Relaxed structures from a DFT study of S substituting for Al at the Σ9 (221)[1-10] symmetric tilt grain boundary in CsCl-type NiAl

They can include metastable forms and reference structures, such as a clean host or a free molecule. Learned potentials proposed many of the starting structures, and made any amorphous part.

A periodic cell (Al83Ni84S), relaxed in r2SCAN with the first 21 atoms held:
168
Lattice="6.075 6.075 0 -6.075 6.075 0 0 0 27.7289" pbc="T T T"
Al -4.05 4.291 0.31
Al 0 4.291 0.31
Al 4.05 4.291 0.31
Ni 0 2.107 1.282
Ni -4.05 6.519 1.345
Ni 0 6.519 1.345
Ni 4.05 6.519 1.345
Ni -2.025 8.182 1.282
Ni 2.025 8.182 1.282
Ni -2.025 4.365 26.165
Ni 2.025 4.366 26.165
Ni 0 10.44 26.165
Ni -4.05 5.968 26.339
Ni 0 5.968 26.339
Ni 4.05 5.968 26.339
Al -2.025 2.268 27.45
Al 2.025 2.268 27.45
Al 0 8.343 27.45
Al 0 0.327 27.491
Al -2.025 6.402 27.491
Al 2.025 6.402 27.491
Al -2.025 5.587 2.277
Al 2.025 5.587 2.279
Al -0.001 11.662 2.277
Al -2.026 2.742 2.737
Al 2.025 2.743 2.736
Ni -4.052 4.208 2.732
Ni -0.002 4.208 2.732
Ni 4.049 4.209 2.732
Al 0 8.817 2.736
Ni -0.002 1.597 3.653
Ni -2.025 7.671 3.653
Ni 2.024 7.671 3.654
Al -4.05 6.27 3.992
Al 0 6.268 3.996
Al 4.049 6.269 3.996
Ni -2.026 4.819 4.523
Ni 2.024 4.818 4.525
Ni -0.001 10.894 4.523
Al -0.001 3.532 5.028
Al -2.025 9.607 5.028
Al 2.024 9.607 5.027
Ni -2.027 2.177 5.424
Ni 2.024 2.176 5.424
Ni 0 8.252 5.425
Al -0.002 0.816 5.941
Al -2.024 6.891 5.941
Al 2.025 6.889 5.943
Ni -4.051 5.56 6.388
Ni 0 5.556 6.399
Ni 4.049 5.556 6.399
Al -2.027 4.202 6.896
Al 2.024 4.198 6.898
Al -0.001 10.277 6.896
Ni -0.005 2.847 7.383
Ni -2.023 8.921 7.382
Ni 2.023 8.923 7.38
Al -4.052 7.591 7.82
Al 0.001 7.588 7.823
Al 4.046 7.589 7.823
Ni -0.004 0.16 8.341
Ni -2.023 6.236 8.341
Ni 2.024 6.224 8.347
Al -4.052 4.887 8.756
Al -0.003 4.877 8.769
Al 4.05 4.877 8.77
Ni -2.029 3.572 9.277
Ni 2.023 3.569 9.283
Ni 0.001 9.646 9.277
Al -0.005 2.153 9.762
Al -2.025 8.228 9.762
Al 2.023 8.22 9.755
Ni -4.052 6.869 10.126
Ni 0 6.858 10.131
Ni 4.046 6.858 10.132
Al -2.031 5.623 10.869
Al 2.022 5.614 10.878
Al 0.001 11.698 10.869
Ni -4.051 4.153 11.045
Ni -0.008 4.156 11.077
Ni 4.055 4.155 11.076
Al -2.031 2.828 11.596
Al 2.022 2.826 11.603
Al 0 8.902 11.596
Ni -0.013 1.785 12.302
Ni 2.022 7.835 12.292
Ni -2.019 7.86 12.302
Ni -4.053 6.248 12.444
Ni 0.002 6.227 12.453
Ni 4.042 6.226 12.453
Al 2.021 9.959 13.47
Al -0.002 3.875 13.572
Al -2.018 5.833 13.607
Al 2.022 5.82 13.636
Al -2.03 9.95 13.572
Al -0.013 11.909 13.607
Al -0.017 7.918 14.142
Al 4.059 7.918 14.142
Al -4.054 7.957 14.144
Ni -2.064 4.039 15.139
Ni -4.053 5.732 15.085
Ni 0.031 10.115 15.14
Ni 2.022 4.037 15.157
Ni -0.011 5.696 15.197
Ni 4.054 5.696 15.197
Al -0.007 0.571 16.143
Al -2.023 6.647 16.143
Al 2.022 6.581 16.18
S 2.02 9.96 16.364
Al -0.013 3.394 16.596
Ni -4.052 7.994 16.604
Ni 0.004 7.98 16.604
Ni 4.044 7.98 16.604
Al -2.016 9.469 16.598
Ni -2.11 4.461 17.542
Ni 2.023 4.499 17.547
Ni 0.082 10.536 17.544
Al -0.032 5.894 17.869
Al 4.076 5.895 17.869
Al -4.052 5.973 17.942
Ni -0.002 1.286 18.408
Ni -2.028 7.36 18.409
Ni 2.022 7.213 18.474
Al -2.063 2.523 18.936
Al 2.023 2.57 18.928
Al 0.032 8.598 18.936
Ni -0.03 3.9 19.293
Ni -1.998 9.977 19.293
Ni 2.023 10.009 19.405
Al -2.032 5.275 19.835
Al 0.002 11.351 19.835
Al 2.022 5.226 19.853
Ni -4.052 6.624 20.326
Ni -0.007 6.577 20.294
Ni 4.052 6.577 20.294
Al -0.014 1.889 20.791
Al 2.022 7.949 20.803
Al -2.016 7.965 20.791
Ni -2.034 3.24 21.282
Ni 2.022 3.214 21.301
Ni 0.003 9.315 21.282
Al -4.053 4.582 21.739
Al -0.006 4.562 21.717
Al 4.049 4.563 21.717
Ni -2.019 5.939 22.241
Ni 2.021 5.918 22.241
Ni -0.013 12.015 22.242
Al -4.053 7.281 22.685
Al 0.003 7.281 22.667
Al 4.041 7.281 22.667
Ni -0.008 2.524 23.182
Ni -2.021 8.6 23.182
Ni 2.022 8.602 23.185
Al -2.027 3.945 23.654
Al 2.023 3.938 23.658
Al -0.002 10.02 23.654
Ni -4.053 5.296 24.041
Ni -0.001 5.293 24.033
Ni 4.046 5.294 24.033
Al 2.023 6.563 24.75
Al -0.005 0.489 24.753
Al -2.024 6.564 24.753
Ni -4.053 8.033 24.975
Ni -0.003 8.034 24.968
Ni 4.048 8.034 24.968
Al -0.001 3.264 25.521
Al -2.025 9.339 25.521
Al 2.024 9.337 25.522

A periodic cell (Al83Ni84S), relaxed in r2SCAN with the first 21 atoms held:
168
Lattice="6.075 6.075 0 -6.075 6.075 0 0 0 27.7289" pbc="T T T"
Al -4.05 4.291 0.31
Al 0 4.291 0.31
Al 4.05 4.291 0.31
Ni 0 2.107 1.282
Ni -4.05 6.519 1.345
Ni 0 6.519 1.345
Ni 4.05 6.519 1.345
Ni -2.025 8.182 1.282
Ni 2.025 8.182 1.282
Ni -2.025 4.365 26.165
Ni 2.025 4.366 26.165
Ni 0 10.44 26.165
Ni -4.05 5.968 26.339
Ni 0 5.968 26.339
Ni 4.05 5.968 26.339
Al -2.025 2.268 27.45
Al 2.025 2.268 27.45
Al 0 8.343 27.45
Al 0 0.327 27.491
Al -2.025 6.402 27.491
Al 2.025 6.402 27.491
Al -2.026 5.577 2.277
Al 2.025 5.576 2.276
Al -0.001 11.641 2.273
Al -2.028 2.73 2.739
Al 2.025 2.73 2.739
Ni -4.051 4.195 2.735
Ni -0.003 4.201 2.726
Ni 4.046 4.195 2.735
Al -0.002 8.802 2.743
Ni -0.003 1.57 3.639
Ni -2.029 7.654 3.656
Ni 2.023 7.653 3.654
Al -4.053 6.25 3.995
Al 4.047 6.25 3.995
Al -0.003 6.251 3.995
Ni -2.034 4.796 4.524
Ni 2.027 4.794 4.522
Ni -0.004 10.865 4.523
Al -0.004 3.502 5.003
Al -2.026 9.579 5.036
Al 2.017 9.579 5.034
Ni -2.034 2.151 5.429
Ni 2.025 2.151 5.429
Ni -0.005 8.219 5.437
Al -0.005 0.788 5.917
Al -2.03 6.854 5.947
Al 2.02 6.853 5.943
Ni -4.057 5.53 6.395
Ni -0.005 5.499 6.376
Ni 4.046 5.531 6.397
Al -2.043 4.166 6.899
Al 2.031 4.167 6.899
Al -0.009 10.236 6.907
Ni -0.006 2.821 7.334
Ni -2.038 8.865 7.4
Ni 2.018 8.862 7.393
Al -0.011 7.517 7.814
Al -4.06 7.557 7.839
Al 4.044 7.56 7.836
Ni -0.009 0.163 8.254
Ni -2.048 6.178 8.36
Ni 2.027 6.183 8.352
Al -4.095 4.828 8.754
Al -0.008 4.831 8.751
Al 4.076 4.838 8.765
Ni -0.01 9.488 9.246
Ni -2.049 3.56 9.296
Ni 2.031 3.556 9.292
Al -0.012 2.178 9.717
Al -2.067 8.167 9.791
Al 2.044 8.175 9.787
Ni -0.008 6.784 10.112
Ni -4.167 6.8 10.158
Ni 4.114 6.833 10.155
Al -2.056 5.602 10.89
Al 2.046 5.601 10.886
Ni -0.002 4.148 11.083
Ni 4.107 4.121 11.094
Ni 1.938 10.21 11.096
S 0.045 11.825 11.351
Al -2.046 2.858 11.634
Al 2.042 2.85 11.633
Al -0.004 8.751 11.599
Ni -0.001 1.789 12.318
Ni 2.051 7.821 12.347
Ni -2.045 7.821 12.358
Ni -4.049 6.215 12.503
Ni 0.004 6.219 12.466
Ni 4.069 6.205 12.49
Al 0.005 3.852 13.6
Al -2.016 5.776 13.643
Al 2.032 5.779 13.637
Al -2.018 9.9 13.633
Al 2.031 9.893 13.639
Al 0.006 11.908 13.757
Al -4.043 7.914 14.196
Al 0.004 7.89 14.185
Al 4.059 7.908 14.188
Ni -2.021 4.011 15.175
Ni 2.033 4.016 15.175
Ni -4.05 5.676 15.227
Ni 0.005 5.665 15.222
Ni 4.063 5.675 15.228
Ni 0.007 10.066 15.175
Al 0.007 0.546 16.203
Al -2.019 6.598 16.162
Al 2.031 6.598 16.16
Al 0.007 3.377 16.631
Ni -4.037 7.986 16.625
Ni 0.007 7.973 16.62
Ni 4.051 7.985 16.623
Al -2.016 9.449 16.636
Al 2.028 9.448 16.639
Ni -2.019 4.515 17.549
Ni 2.032 4.515 17.549
Ni 0.006 10.598 17.546
Al -4.041 5.922 17.891
Al 0.005 5.918 17.885
Al 4.052 5.922 17.89
Ni 0.005 1.301 18.432
Ni -2.017 7.368 18.414
Ni 2.029 7.367 18.412
Al -2.023 2.582 18.923
Al 2.033 2.583 18.924
Al 0.005 8.659 18.916
Ni 0.006 3.938 19.321
Ni -2.018 10.014 19.32
Ni 2.03 10.014 19.319
Al -2.021 5.298 19.837
Al 2.029 5.298 19.837
Al 0.004 11.374 19.838
Ni -4.046 6.634 20.292
Ni 0.004 6.634 20.286
Ni 4.054 6.634 20.291
Al 0.003 1.915 20.799
Al -2.021 7.988 20.791
Al 2.028 7.988 20.791
Ni -2.023 3.266 21.279
Ni 2.028 3.267 21.279
Ni 0.002 9.34 21.275
Al -4.049 4.6 21.717
Al 0.002 4.602 21.717
Al 4.053 4.601 21.717
Ni -2.026 5.956 22.239
Ni 2.026 5.957 22.239
Ni 0 12.031 22.242
Al -4.049 7.306 22.666
Al 0.001 7.306 22.663
Al 4.051 7.306 22.665
Ni 0 2.547 23.181
Ni -2.025 8.62 23.178
Ni 2.025 8.62 23.177
Al -2.025 3.961 23.653
Al 2.026 3.961 23.652
Al 0 10.034 23.651
Ni -4.051 5.315 24.031
Ni 0 5.317 24.03
Ni 4.051 5.315 24.031
Al 0 0.501 24.752
Al -2.025 6.577 24.751
Al 2.025 6.577 24.751
Ni -4.051 8.043 24.968
Ni -0.001 8.042 24.966
Ni 4.049 8.043 24.968
Al 0 3.277 25.515
Al -2.025 9.351 25.515
Al 2.024 9.351 25.514

A slab (Al83Ni84S), relaxed in r2SCAN with the first 21 atoms held:
168
Lattice="6.075 6.075 0 -6.075 6.075 0 0 0 39.63" pbc="T T F"
Ni -2.024 4.349 16.581
Ni 2.026 4.349 16.581
Ni 0.001 10.424 16.581
Ni -4.049 5.957 16.733
Ni 0.001 5.957 16.733
Ni 4.051 5.957 16.733
Al -2.024 2.251 17.849
Al 2.026 2.251 17.849
Al 0.001 8.326 17.849
Al 0.001 0.313 17.891
Al -2.024 6.388 17.891
Al 2.026 6.388 17.891
Al -4.049 4.27 18.435
Al 0.001 4.27 18.435
Al 4.051 4.27 18.435
Ni 0.001 2.087 19.417
Ni -2.024 8.162 19.417
Ni 2.026 8.162 19.417
Ni -4.049 6.499 19.472
Ni 0.001 6.499 19.472
Ni 4.051 6.499 19.472
Al 0.002 0.609 6.496
Al -2.023 6.684 6.496
Al 2.027 6.684 6.496
Ni -4.047 8.02 7.013
Ni 0.003 8.02 7.013
Ni 4.053 8.02 7.013
Al 0.002 3.303 7.236
Al -2.023 9.378 7.236
Al 2.027 9.378 7.236
Ni -2.023 4.576 7.86
Ni 2.027 4.577 7.86
Ni 0.002 10.651 7.86
Al -4.049 5.935 8.208
Al 0.001 5.935 8.208
Al 4.051 5.935 8.208
Ni 0.001 1.224 8.837
Ni -2.024 7.299 8.837
Ni 2.026 7.299 8.837
Al -2.025 2.574 9.283
Al 2.025 2.573 9.283
Al 0 8.648 9.283
Ni 0.001 3.939 9.694
Ni -2.024 10.014 9.694
Ni 2.026 10.014 9.694
Al -2.025 5.276 10.21
Al 2.025 5.276 10.21
Al 0 11.351 10.21
Ni -4.049 6.618 10.672
Ni 0.001 6.618 10.672
Ni 4.051 6.617 10.672
Al 0 1.906 11.177
Al -2.025 7.981 11.177
Al 2.025 7.981 11.177
Ni -2.025 3.257 11.645
Ni 2.025 3.257 11.645
Ni 0 9.332 11.645
Al -4.05 4.59 12.102
Al 0 4.59 12.102
Al 4.05 4.59 12.102
Ni -2.026 5.953 12.623
Ni 2.024 5.953 12.623
Ni -0.001 12.028 12.624
Al -4.05 7.306 13.047
Al 0 7.306 13.047
Al 4.05 7.306 13.047
Ni 0 2.539 13.568
Ni -2.025 8.614 13.568
Ni 2.025 8.614 13.568
Al -2.025 3.952 14.038
Al 2.025 3.952 14.038
Al 0 10.027 14.038
Ni -4.051 5.315 14.409
Ni -0.001 5.315 14.409
Ni 4.049 5.315 14.409
Al 0 0.491 15.147
Al -2.025 6.566 15.147
Al 2.025 6.566 15.147
Ni -4.051 8.033 15.359
Ni -0.001 8.033 15.359
Ni 4.049 8.033 15.359
Al 0.001 3.279 15.897
Al -2.024 9.353 15.898
Al 2.026 9.353 15.898
Al -2.025 5.571 20.412
Al 2.026 5.571 20.412
Al 0.001 11.647 20.413
Al -2.024 2.72 20.874
Al 2.023 2.721 20.874
Ni -4.049 4.189 20.868
Ni -0.001 4.19 20.865
Ni 4.047 4.19 20.867
Al 0 8.796 20.873
Ni -0.001 1.576 21.801
Ni -2.03 7.651 21.796
Ni 2.028 7.651 21.796
Al -4.051 6.248 22.139
Al 4.051 6.248 22.139
Al 0 6.251 22.13
Ni -2.025 4.802 22.664
Ni 2.024 4.803 22.664
Ni -0.001 10.87 22.66
Al -0.001 3.512 23.162
Al -2.028 9.587 23.166
Al 2.026 9.587 23.166
Ni -2.024 2.152 23.582
Ni 2.021 2.152 23.583
Ni -0.002 8.227 23.567
Al -0.002 0.782 24.092
Al -2.028 6.866 24.091
Al 2.025 6.866 24.092
Ni -4.052 5.528 24.545
Ni -0.002 5.533 24.524
Ni 4.048 5.528 24.543
Al -2.025 4.181 25.047
Al 2.02 4.181 25.047
Al -0.003 10.251 25.042
Ni -0.003 2.818 25.503
Ni -2.04 8.899 25.515
Ni 2.034 8.9 25.516
Al -4.058 7.555 25.988
Al -0.004 7.559 25.972
Al 4.051 7.555 25.988
Ni -0.004 0.12 26.505
Ni -2.03 6.206 26.507
Ni 2.023 6.206 26.507
Al -4.052 4.857 26.93
Al -0.004 4.87 26.901
Al 4.043 4.857 26.93
Ni -2.014 3.553 27.433
Ni 2.006 3.554 27.433
Ni -0.005 9.62 27.421
Al -0.005 2.126 27.88
Al -2.037 8.214 27.863
Al 2.027 8.214 27.863
Ni -4.061 6.828 28.344
Ni 4.05 6.828 28.345
Ni -0.005 6.852 28.325
Al -2.024 5.553 29.088
Al 2.014 5.553 29.089
Al -0.004 11.63 29.059
Ni -0.004 4.141 29.185
Ni 4.041 4.12 29.25
Ni -4.048 4.119 29.25
Al -0.005 8.901 29.739
Al -2 2.779 29.764
Al 1.991 2.779 29.763
Ni -2.034 7.727 30.247
Ni 2.025 7.727 30.247
Ni -0.005 1.615 30.343
Ni -4.076 6.164 30.668
Ni -0.004 6.236 30.67
Ni 4.068 6.163 30.668
Ni -0.004 10.724 31.435
Al -0.003 3.908 31.587
Al -2.248 9.744 31.635
Al 2.24 9.744 31.636
Al -2.11 6.199 32.072
Al 2.101 6.199 32.073
Al -0.005 8.102 32.249
Al -1.547 1.757 32.364
Al 1.539 1.757 32.363
Ni -1.96 4.047 33.004
Ni 1.953 4.047 33.005
Ni -4.208 5.524 33.045
Ni 4.201 5.524 33.044
Ni -0.004 5.76 33.083
S -0.003 0.289 33.733

A slab (Al83Ni84S), relaxed in r2SCAN with the first 21 atoms held:
168
Lattice="6.075 6.075 0 -6.075 6.075 0 0 0 39.63" pbc="T T F"
Ni -2.024 4.349 16.581
Ni 2.026 4.349 16.581
Ni 0.001 10.424 16.581
Ni -4.049 5.957 16.733
Ni 0.001 5.957 16.733
Ni 4.051 5.957 16.733
Al -2.024 2.251 17.849
Al 2.026 2.251 17.849
Al 0.001 8.326 17.849
Al 0.001 0.313 17.891
Al -2.024 6.388 17.891
Al 2.026 6.388 17.891
Al -4.049 4.27 18.435
Al 0.001 4.27 18.435
Al 4.051 4.27 18.435
Ni 0.001 2.087 19.417
Ni -2.024 8.162 19.417
Ni 2.026 8.162 19.417
Ni -4.049 6.499 19.472
Ni 0.001 6.499 19.472
Ni 4.051 6.499 19.472
S 2.026 7.494 6.24
Al 0.06 0.606 6.516
Al -2.082 6.681 6.516
Ni -4.048 8.049 7.049
Ni -0.011 7.991 7.017
Ni 4.063 7.992 7.017
Al -0.025 3.283 7.25
Al -1.998 9.358 7.25
Al 2.026 9.55 7.266
Ni -2.015 4.625 7.881
Ni -0.006 10.7 7.881
Ni 2.026 4.44 7.954
Al 0.016 5.893 8.211
Al 4.036 5.893 8.21
Al -4.049 5.987 8.269
Ni 2.026 7.214 8.602
Ni -0.05 1.24 8.845
Ni -1.972 7.315 8.844
Al 2.025 2.534 9.329
Al -2.053 2.594 9.273
Al 0.029 8.669 9.273
Ni -0.007 3.915 9.728
Ni -2.017 9.99 9.726
Ni 2.026 10.049 9.709
Al -2.018 5.284 10.231
Al 2.025 5.29 10.2
Al -0.007 11.358 10.232
Ni 0.005 6.624 10.648
Ni 4.047 6.625 10.648
Ni -4.05 6.598 10.719
Al 2.025 7.968 11.101
Al -0.006 1.898 11.192
Al -2.019 7.973 11.192
Ni -2.032 3.249 11.646
Ni 0.007 9.324 11.648
Ni 2.025 3.256 11.652
Al -4.05 4.58 12.116
Al -0.002 4.595 12.106
Al 4.051 4.595 12.105
Ni -2.031 5.95 12.645
Ni 2.024 5.966 12.6
Ni 0.004 12.024 12.645
Al 0.002 7.301 13.036
Al 4.048 7.301 13.036
Al -4.051 7.305 13.067
Ni 2.025 8.609 13.55
Ni 0 2.541 13.571
Ni -2.026 8.617 13.57
Al -2.024 3.949 14.04
Al 2.025 3.961 14.038
Al -0.001 10.023 14.04
Ni -4.051 5.302 14.42
Ni -0.004 5.321 14.41
Ni 4.052 5.322 14.41
Al 2.025 6.565 15.142
Al 0.004 0.491 15.152
Al -2.029 6.566 15.152
Ni -4.05 8.04 15.366
Ni -0.002 8.029 15.352
Ni 4.05 8.028 15.352
Al 0.001 3.28 15.899
Al 2.025 9.344 15.897
Al -2.024 9.355 15.9
Al -2.025 5.57 20.411
Al 2.026 5.57 20.412
Al 0.001 11.645 20.412
Al -2.025 2.72 20.874
Al 2.025 2.72 20.874
Ni -4.051 4.188 20.867
Ni -0.001 4.189 20.866
Ni 4.049 4.189 20.866
Al 0 8.795 20.874
Ni -0.001 1.575 21.796
Ni -2.026 7.65 21.796
Ni 2.024 7.65 21.796
Al -4.05 6.248 22.135
Al 0 6.247 22.135
Al 4.05 6.247 22.135
Ni -2.026 4.798 22.662
Ni 2.025 4.798 22.661
Ni 0 10.872 22.662
Al 0 3.51 23.167
Al -2.025 9.585 23.167
Al 2.025 9.585 23.167
Ni -2.026 2.152 23.572
Ni 2.024 2.152 23.573
Ni -0.001 8.226 23.573
Al -0.001 0.79 24.09
Al -2.026 6.865 24.09
Al 2.025 6.865 24.09
Ni -4.051 5.531 24.538
Ni -0.001 5.531 24.538
Ni 4.049 5.53 24.538
Al -2.026 4.177 25.044
Al 2.024 4.177 25.044
Al -0.001 10.252 25.044
Ni -0.001 2.824 25.522
Ni -2.026 8.898 25.522
Ni 2.024 8.898 25.522
Al -4.051 7.559 25.977
Al -0.001 7.559 25.977
Al 4.049 7.559 25.977
Ni 0 0.127 26.499
Ni -2.025 6.202 26.499
Ni 2.025 6.202 26.499
Al -4.051 4.857 26.918
Al -0.001 4.857 26.919
Al 4.049 4.857 26.919
Ni -2.026 3.549 27.432
Ni 2.024 3.549 27.432
Ni -0.001 9.624 27.432
Al -0.002 2.123 27.89
Al -2.027 8.198 27.889
Al 2.023 8.198 27.889
Ni -4.051 6.829 28.304
Ni -0.001 6.829 28.304
Ni 4.049 6.829 28.304
Al -2.026 5.579 29.068
Al 2.024 5.579 29.069
Al -0.001 11.654 29.068
Ni -4.049 4.118 29.227
Ni 0 4.118 29.227
Ni 4.051 4.118 29.227
Al -2.025 2.798 29.746
Al 2.025 2.799 29.747
Al 0 8.874 29.746
Ni 0 1.711 30.373
Ni -2.025 7.786 30.373
Ni 2.024 7.786 30.373
Ni -4.049 6.188 30.623
Ni 0.001 6.188 30.623
Ni 4.051 6.188 30.623
Al 0 3.775 31.683
Al -2.025 9.85 31.683
Al 2.025 9.85 31.683
Al -2.024 5.98 31.944
Al 2.026 5.98 31.944
Al 0.001 12.054 31.944
Al -4.05 7.884 32.301
Al 0 7.884 32.301
Al 4.05 7.884 32.301
Ni -2.026 4.003 33.119
Ni 2.025 4.003 33.119
Ni -4.049 5.577 33.133
Ni 0.001 5.577 33.133
Ni 4.051 5.577 33.133
Ni -0.001 10.078 33.119
